Relaxed crystal structures

Cu3AsS4 (Pmn21), relaxed in PBE:
{"group": "Pmn2_1", "cell": {"a": 7.463, "b": 6.475, "c": 6.184}, "sites": [["As", "2a", 0, 0.1696, 0], ["Cu", "2a", 0, 0.8393, 0.5016], ["Cu", "4b", 0.2502, 0.3287, 0.5056], ["S", "2a", 0, 0.1722, 0.3704], ["S", "2a", 0, 0.8393, 0.8738], ["S", "4b", 0.2508, 0.3383, 0.8761]]}

KCu4S3 (P4/mmm), relaxed in PBE:
{"group": "P4/mmm", "cell": {"a": 3.897, "c": 9.389}, "sites": [["K", "1a", 0, 0, 0], ["Cu", "4i", 0, 0.5, 0.34], ["S", "1b", 0, 0, 0.5], ["S", "2h", 0.5, 0.5, 0.2076]]}

Cu5Si2S7 (C2), relaxed in PBE:
{"group": "C2", "cell": {"a": 11.612, "b": 5.318, "c": 8.194, "beta": 98.54}, "sites": [["Cu", "2a", 0, 0, 0], ["Cu", "4c", 0.1421, 0.9822, 0.4334], ["Cu", "4c", 0.2106, 0.4924, 0.1408], ["Si", "4c", 0.0735, 0.5062, 0.7174], ["S", "2b", 0, 0.2636, 0.5], ["S", "4c", 0.0653, 0.7355, 0.2173], ["S", "4c", 0.1409, 0.2535, 0.9144], ["S", "4c", 0.2134, 0.7267, 0.6482]]}

Cu5Ge2S7 (C2), relaxed in PBE:
{"group": "C2", "cell": {"a": 11.82, "b": 5.34, "c": 8.361, "beta": 98.22}, "sites": [["Cu", "2a", 0, 0, 0], ["Cu", "4c", 0.1434, 0.9857, 0.4307], ["Cu", "4c", 0.2118, 0.4937, 0.142], ["Ge", "4c", 0.0737, 0.5062, 0.7209], ["S", "2b", 0, 0.2448, 0.5], ["S", "4c", 0.0716, 0.747, 0.2137], ["S", "4c", 0.1441, 0.2444, 0.9265], ["S", "4c", 0.2171, 0.7406, 0.6447]]}

CuNbS2 (P63mc), relaxed in PBE:
{"group": "P6_3mc", "cell": {"a": 3.394, "c": 13.273}, "sites": [["Nb", "2b", "1/3", "2/3", 0.25], ["Cu", "2b", "1/3", "2/3", 0.4677], ["S", "2b", "1/3", "2/3", 0.6339], ["S", "2b", "1/3", "2/3", 0.8709]]}

Cu2ScS3 (R3m), relaxed in PBE:
{"group": "R3m", "cell": {"a": 3.72, "c": 27.394}, "sites": [["Sc", "3a", 0, 0, 0], ["Cu", "3a", 0, 0, 0.4242], ["Cu", "3a", 0, 0, 0.1976], ["S", "3a", 0, 0, 0.7245], ["S", "3a", 0, 0, 0.5057], ["S", "3a", 0, 0, 0.2842]]}

Cu3SnS4 (Pmn21), relaxed in PBE:
{"group": "Pmn2_1", "cell": {"a": 7.601, "b": 6.577, "c": 6.323}, "sites": [["Sn", "2a", 0, 0.1647, 0], ["Cu", "2a", 0, 0.8311, 0.5025], ["Cu", "4b", 0.249, 0.3337, 0.5001], ["S", "2a", 0, 0.1645, 0.3929], ["S", "2a", 0, 0.8119, 0.8639], ["S", "4b", 0.2632, 0.3425, 0.863]]}

BaCu2GaS4 (Ama2), relaxed in PBE:
{"group": "Ama2", "cell": {"a": 10.299, "b": 11.067, "c": 6.345}, "sites": [["Ba", "4a", 0, 0, 0], ["Ga", "4b", 0.25, 0.1408, 0.4283], ["Cu", "8c", 0.1245, 0.2881, 0.9287], ["S", "4b", 0.25, 0.9445, 0.2955], ["S", "4b", 0.25, 0.1256, 0.7859], ["S", "8c", 0.0762, 0.2404, 0.2766]]}

CuMnS2 (Pna21), no spin, relaxed in PBE:
{"group": "Pna2_1", "cell": {"a": 6.309, "b": 7.109, "c": 6.033}, "sites": [["Mn", "4a", 0.0667, 0.123, 0], ["Cu", "4a", 0.4081, 0.1102, 0.5115], ["S", "4a", 0.3906, 0.1354, 0.8896], ["S", "4a", 0.0728, 0.1263, 0.3582]]}

Cu7Sb2S9 (C2), relaxed in PBE:
{"group": "C2", "cell": {"a": 12.088, "b": 5.404, "c": 11.453, "beta": 108.53}, "sites": [["Cu", "2a", 0, 0, 0], ["Cu", "4c", 0.3343, -0.0006, 0.1127], ["Sb", "4c", 0.1683, 0.4972, 0.2236], ["Cu", "4c", 0.0004, 0.0037, 0.3396], ["Cu", "4c", 0.3386, -0.0126, 0.4477], ["S", "4c", 0.167, 0.7632, 0.0452], ["S", "4c", 0.9912, 0.2318, 0.1654], ["S", "4c", 0.3455, 0.2301, 0.2844], ["S", "4c", 0.1665, 0.7642, 0.3997], ["S", "2b", 0, 0.2473, 0.5]]}

Cu5In4S9 (C2), relaxed in PBE:
{"group": "C2", "cell": {"a": 12.422, "b": 5.542, "c": 11.793, "beta": 108.79}, "sites": [["Cu", "2a", 0, 0, 0], ["Cu", "4c", 0.328, 0.0139, 0.1031], ["In", "4c", 0.1651, 0.5208, 0.2129], ["In", "4c", -0.001, 0.0119, 0.3316], ["Cu", "4c", 0.3323, 0.0138, 0.4438], ["S", "4c", 0.1656, 0.7825, 0.0431], ["S", "4c", 0.9872, 0.2639, 0.1507], ["S", "4c", 0.3309, 0.2305, 0.2756], ["S", "4c", 0.1761, 0.7593, 0.4002], ["S", "2b", 0, 0.2921, 0.5]]}

Cu3Ta4S8 (R3m), relaxed in PBE:
{"group": "R3m", "cell": {"a": 6.755, "c": 19.787}, "sites": [["Ta", "3a", 0, 0, 0], ["Ta", "9b", 0.4991, 0.5009, 0], ["Cu", "9b", 0.5054, 0.4946, 0.1436], ["S", "3a", 0, 0, 0.2556], ["S", "9b", 0.4998, 0.5002, 0.2555], ["S", "3a", 0, 0, 0.4146], ["S", "9b", 0.5033, 0.4967, 0.4124]]}

Cu7Sn3S10 (C2), relaxed in PBE:
{"group": "C2", "cell": {"a": 12.191, "b": 5.448, "c": 12.194, "beta": 90.12}, "sites": [["Sn", "2a", 0, 0, 0], ["Cu", "4c", 0.2958, 0.0272, 0.0996], ["Cu", "4c", 0.1042, 0.526, 0.2033], ["Sn", "4c", 0.8979, 0.0086, 0.3099], ["Cu", "4c", 0.1991, 0.0209, 0.4007], ["Cu", "2b", 0, 0.5185, 0.5], ["S", "4c", 0.1597, 0.753, 0.0537], ["S", "4c", 0.95, 0.2966, 0.1518], ["S", "4c", 0.242, 0.2555, 0.2483], ["S", "4c", 0.0595, 0.7559, 0.3543], ["S", "4c", 0.8466, 0.2873, 0.4595]]}
